Relaxed structures from a DFT study of P on Si's site next to Ti on Si's site in Si3N4 (P63/m)

They can include metastable forms, forms that only their symmetry keeps from distorting, and reference structures, such as a clean host or a free molecule. Many lattices were held, and may come from another functional. Learned potentials proposed many of the starting structures, and made any amorphous part.

A supercell with the defect (48 N, 1 P, 34 Si and 1 Ti atoms, net moment 1 μB), relaxed in r2SCAN:
84
Lattice="3.8027 -6.5865 -5.8122 3.8027 6.5865 -5.8122 7.6055 0 5.8122" pbc="T T T"
N 6.22 -1.981 -9.435
N 6.588 2.18 -9.444
N 10.006 -0.091 -9.206
Si 5.39 -1.528 -7.991
Si 7.369 2.691 -7.982
Si 10.024 -1.157 -7.92
Si 7.817 -2.665 -6.53
N 6.226 -1.972 -6.534
N 10.004 -0.212 -6.48
Si 5.182 1.158 -6.544
Si 9.813 1.509 -6.533
N 6.585 2.174 -6.536
N 5.171 -4.665 -5.101
Si 3.596 -3.935 -5.097
N 3.808 -2.212 -5.087
N 8.621 -2.159 -5.076
N 11.415 -2.207 -5.078
Si 5.392 -1.514 -5.091
Si 13.012 -1.528 -5.088
Si 10.036 -1.158 -5.052
N 5.197 0.208 -5.09
N 12.828 0.2 -5.087
N 8.99 1.9 -5.072
Si 7.427 2.644 -5.082
N 7.759 4.293 -5.104
N 4.76 4.402 -5.075
Ti 6.348 5.59 -5.068
Si 6.01 -5.024 -3.596
N 7.602 -4.355 -3.634
Si 7.814 -2.653 -3.634
N 6.215 -1.962 -3.632
N 10.026 -0.211 -3.607
Si 12.798 1.143 -3.633
Si 5.188 1.162 -3.638
Si 9.827 1.506 -3.626
N 3.795 2.178 -3.623
N 6.594 2.163 -3.634
N 11.421 2.194 -3.63
Si 4.013 3.912 -3.634
P 2.403 -1.139 -2.259
Si 11.177 -3.906 -2.195
N 8.634 -2.172 -2.188
N 11.4 -2.195 -2.168
N 3.735 -2.135 -2.214
Si 5.395 -1.492 -2.183
Si 10.033 -1.154 -2.174
N 5.212 0.217 -2.185
N 12.821 0.2 -2.179
N 8.984 1.969 -2.182
Si 7.395 2.669 -2.183
N 4.822 4.396 -2.163
N 7.608 4.384 -2.172
Si 9.197 5.07 -2.188
N 5.174 -4.501 -2.145
N 2.411 -0.14 -1.032
Si 7.822 -2.688 -0.752
N 6.266 -1.932 -0.752
Si 2.214 1.543 -0.774
N 11.414 2.205 -0.759
Si 8.984 -5.441 -0.73
N 7.603 -4.399 -0.735
N 10.383 -4.414 -0.736
N 10.008 -0.202 -0.727
Si 5.169 1.16 -0.729
Si 9.824 1.527 -0.735
N 3.802 2.21 -0.718
N 6.588 2.157 -0.725
Si 11.628 3.926 -0.699
N 10.037 4.619 -0.746
N 8.634 -2.198 0.702
Si 5.45 -1.535 0.724
Si 10.031 -1.187 0.683
N 5.126 0.188 0.723
N 8.981 1.953 0.72
Si 7.393 2.665 0.723
Si 7.838 -2.686 2.158
N 6.29 -1.934 2.189
N 9.969 -0.248 2.155
Si 5.15 1.159 2.179
Si 9.809 1.531 2.178
N 6.574 2.16 2.166
N 8.689 -2.161 3.612
N 5.212 0.207 3.628
N 8.967 2.021 3.601

A supercell with the defect (48 N, 1 P, 34 Si and 1 Ti atoms, net moment 1 μB), relaxed in HSE06:
84
Lattice="3.8027 -6.5865 -5.8122 3.8027 6.5865 -5.8122 7.6055 0 5.8122" pbc="T T T"
N 6.218 -1.984 -9.434
N 6.589 2.179 -9.444
N 10.004 -0.086 -9.211
Si 5.39 -1.53 -7.99
Si 7.366 2.695 -7.981
Si 10.024 -1.15 -7.922
Si 7.82 -2.663 -6.531
N 6.227 -1.973 -6.533
N 10.005 -0.209 -6.48
Si 5.18 1.156 -6.545
Si 9.814 1.511 -6.532
N 6.584 2.173 -6.535
N 5.176 -4.666 -5.103
Si 3.598 -3.937 -5.097
N 3.81 -2.214 -5.084
N 8.622 -2.156 -5.076
N 11.414 -2.206 -5.075
Si 5.393 -1.516 -5.09
Si 13.012 -1.53 -5.087
Si 10.037 -1.156 -5.052
N 5.196 0.206 -5.09
N 12.829 0.199 -5.087
N 8.991 1.895 -5.072
Si 7.428 2.641 -5.082
N 7.764 4.287 -5.106
N 4.753 4.395 -5.075
Ti 6.346 5.576 -5.066
Si 6.008 -5.018 -3.59
N 7.601 -4.354 -3.637
N 10.373 -4.426 -3.647
Si 7.816 -2.653 -3.634
N 6.216 -1.963 -3.631
N 10.029 -0.209 -3.606
Si 12.798 1.142 -3.633
Si 5.187 1.16 -3.638
Si 9.829 1.508 -3.626
N 3.793 2.174 -3.623
N 6.594 2.162 -3.635
N 11.423 2.196 -3.631
Si 4.011 3.908 -3.634
P 2.404 -1.134 -2.254
Si 11.172 -3.904 -2.195
N 8.637 -2.172 -2.188
N 11.399 -2.195 -2.163
N 3.733 -2.132 -2.213
Si 5.395 -1.494 -2.182
Si 10.035 -1.152 -2.172
N 5.213 0.216 -2.186
N 12.821 0.198 -2.179
N 8.982 1.97 -2.183
Si 7.392 2.671 -2.183
N 4.823 4.398 -2.165
N 7.606 4.386 -2.172
Si 9.196 5.068 -2.189
N 5.173 -4.496 -2.143
N 2.414 -0.133 -1.027
Si 7.825 -2.688 -0.752
N 6.27 -1.931 -0.752
Si 2.213 1.553 -0.783
N 11.412 2.202 -0.763
Si 8.983 -5.442 -0.731
N 7.604 -4.398 -0.738
N 10.384 -4.416 -0.735
N 10.009 -0.201 -0.724
Si 5.168 1.159 -0.73
Si 9.822 1.528 -0.736
N 3.802 2.212 -0.721
N 6.586 2.159 -0.726
Si 11.625 3.923 -0.699
N 10.035 4.617 -0.746
N 8.637 -2.198 0.703
Si 5.452 -1.539 0.723
Si 10.034 -1.188 0.685
N 5.127 0.187 0.722
N 8.978 1.952 0.719
Si 7.39 2.667 0.723
Si 7.841 -2.685 2.16
N 6.292 -1.934 2.19
N 9.966 -0.248 2.158
Si 5.147 1.157 2.179
Si 9.807 1.532 2.175
N 8.69 -2.157 3.615
N 5.213 0.206 3.628
N 8.964 2.024 3.597

A supercell with the defect (48 N, 1 P, 34 Si and 1 Ti atoms, net moment 1 μB), relaxed in PBEsol:
84
Lattice="3.8027 -6.5865 -5.8122 3.8027 6.5865 -5.8122 7.6055 0 5.8122" pbc="T T T"
N 6.238 -1.99 -9.438
N 6.567 2.18 -9.444
N 10.015 -0.085 -9.212
Si 5.399 -1.545 -7.993
Si 7.352 2.691 -7.985
Si 10.038 -1.151 -7.918
Si 7.833 -2.669 -6.529
N 6.237 -1.982 -6.534
N 10.011 -0.198 -6.481
Si 5.172 1.143 -6.545
Si 9.804 1.523 -6.538
N 6.571 2.169 -6.537
N 5.152 -4.651 -5.099
Si 3.572 -3.928 -5.097
N 3.806 -2.209 -5.087
N 8.637 -2.156 -5.076
N 11.418 -2.208 -5.077
Si 5.397 -1.529 -5.092
Si 13.022 -1.543 -5.088
Si 10.048 -1.146 -5.052
N 5.192 0.194 -5.09
N 12.822 0.186 -5.087
N 8.977 1.912 -5.075
Si 7.404 2.645 -5.082
N 7.737 4.3 -5.101
N 4.806 4.419 -5.075
Ti 6.37 5.625 -5.071
Si 6.003 -5.012 -3.606
N 7.601 -4.354 -3.635
Si 7.829 -2.654 -3.634
N 6.223 -1.974 -3.634
N 10.032 -0.196 -3.608
Si 5.179 1.147 -3.637
Si 12.784 1.13 -3.633
Si 9.819 1.522 -3.628
N 3.799 2.182 -3.626
N 6.582 2.157 -3.632
N 11.418 2.194 -3.631
Si 4.04 3.913 -3.637
P 2.411 -1.134 -2.264
N 5.165 -4.491 -2.151
Si 11.161 -3.907 -2.194
N 8.646 -2.166 -2.186
N 11.401 -2.197 -2.169
N 3.735 -2.139 -2.218
Si 5.397 -1.513 -2.184
Si 10.044 -1.14 -2.173
N 5.205 0.201 -2.186
N 12.815 0.185 -2.18
N 8.977 1.981 -2.181
Si 7.38 2.668 -2.179
N 4.841 4.396 -2.162
N 7.612 4.38 -2.166
Si 9.206 5.054 -2.186
N 2.416 -0.135 -1.026
Si 7.834 -2.69 -0.752
Si 2.21 1.549 -0.759
N 11.418 2.211 -0.757
Si 8.97 -5.453 -0.731
N 7.6 -4.398 -0.736
N 10.363 -4.414 -0.736
N 6.269 -1.944 -0.75
N 10.016 -0.183 -0.728
Si 5.157 1.146 -0.73
Si 9.822 1.547 -0.733
N 6.577 2.148 -0.723
N 3.802 2.209 -0.718
Si 11.656 3.929 -0.697
N 10.056 4.612 -0.743
N 8.645 -2.191 0.701
Si 5.447 -1.551 0.725
Si 10.039 -1.17 0.682
N 5.104 0.171 0.723
N 8.975 1.965 0.724
Si 7.379 2.665 0.725
Si 7.851 -2.689 2.157
N 6.295 -1.944 2.189
N 9.974 -0.232 2.155
Si 5.136 1.145 2.179
Si 9.805 1.548 2.185
N 6.561 2.151 2.166
N 8.7 -2.161 3.609
N 5.207 0.192 3.629
N 8.96 2.029 3.61

A supercell with the defect (48 N, 1 P, 34 Si and 1 Ti atoms, net moment 1 μB), relaxed in RPBE:
84
Lattice="3.8027 -6.5865 -5.8122 3.8027 6.5865 -5.8122 7.6055 0 5.8122" pbc="T T T"
N 6.236 -1.985 -9.437
N 6.574 2.176 -9.444
N 10.001 -0.083 -9.205
Si 5.398 -1.542 -7.992
Si 7.354 2.69 -7.983
Si 10.033 -1.151 -7.916
Si 7.83 -2.666 -6.529
N 6.237 -1.977 -6.534
N 10.007 -0.201 -6.479
Si 5.174 1.145 -6.545
Si 9.804 1.519 -6.536
N 6.575 2.167 -6.536
N 5.153 -4.658 -5.099
Si 3.577 -3.931 -5.097
N 3.807 -2.21 -5.087
N 8.632 -2.154 -5.076
N 11.418 -2.208 -5.078
Si 5.398 -1.526 -5.092
Si 13.021 -1.541 -5.088
Si 10.045 -1.149 -5.051
N 5.195 0.196 -5.09
N 12.828 0.188 -5.087
N 8.976 1.901 -5.074
Si 7.41 2.642 -5.082
N 7.749 4.294 -5.104
N 4.795 4.419 -5.076
Ti 6.372 5.622 -5.068
Si 6.002 -5.012 -3.602
N 7.601 -4.354 -3.635
Si 7.827 -2.653 -3.634
N 6.224 -1.968 -3.633
N 10.029 -0.2 -3.607
Si 5.181 1.15 -3.637
Si 12.788 1.131 -3.633
Si 9.819 1.517 -3.627
N 3.798 2.181 -3.626
N 6.585 2.156 -3.633
N 11.418 2.192 -3.632
Si 4.035 3.915 -3.638
P 2.406 -1.133 -2.264
Si 11.163 -3.907 -2.195
N 8.644 -2.166 -2.187
N 11.401 -2.197 -2.168
N 3.737 -2.138 -2.216
Si 5.399 -1.508 -2.183
Si 10.042 -1.143 -2.173
N 5.21 0.205 -2.185
N 12.82 0.187 -2.179
N 8.976 1.976 -2.182
Si 7.382 2.667 -2.181
N 4.836 4.397 -2.163
N 7.61 4.382 -2.17
Si 9.205 5.057 -2.187
N 5.167 -4.489 -2.147
N 2.405 -0.132 -1.028
Si 7.834 -2.689 -0.752
N 6.276 -1.934 -0.751
Si 2.208 1.552 -0.763
N 11.416 2.208 -0.758
Si 8.974 -5.452 -0.73
N 7.6 -4.399 -0.735
N 10.369 -4.418 -0.736
N 10.01 -0.187 -0.728
Si 5.159 1.148 -0.729
Si 9.82 1.543 -0.733
N 6.58 2.146 -0.724
N 3.802 2.21 -0.717
Si 11.65 3.928 -0.696
N 10.053 4.615 -0.744
N 8.644 -2.193 0.702
Si 5.453 -1.548 0.725
Si 10.037 -1.173 0.681
N 5.109 0.174 0.723
N 8.974 1.96 0.722
Si 7.381 2.664 0.724
Si 7.849 -2.689 2.157
N 6.299 -1.936 2.189
N 9.966 -0.233 2.151
Si 5.139 1.147 2.179
Si 9.804 1.547 2.182
N 6.565 2.148 2.165
N 8.695 -2.164 3.611
N 5.211 0.194 3.628
N 8.96 2.029 3.607
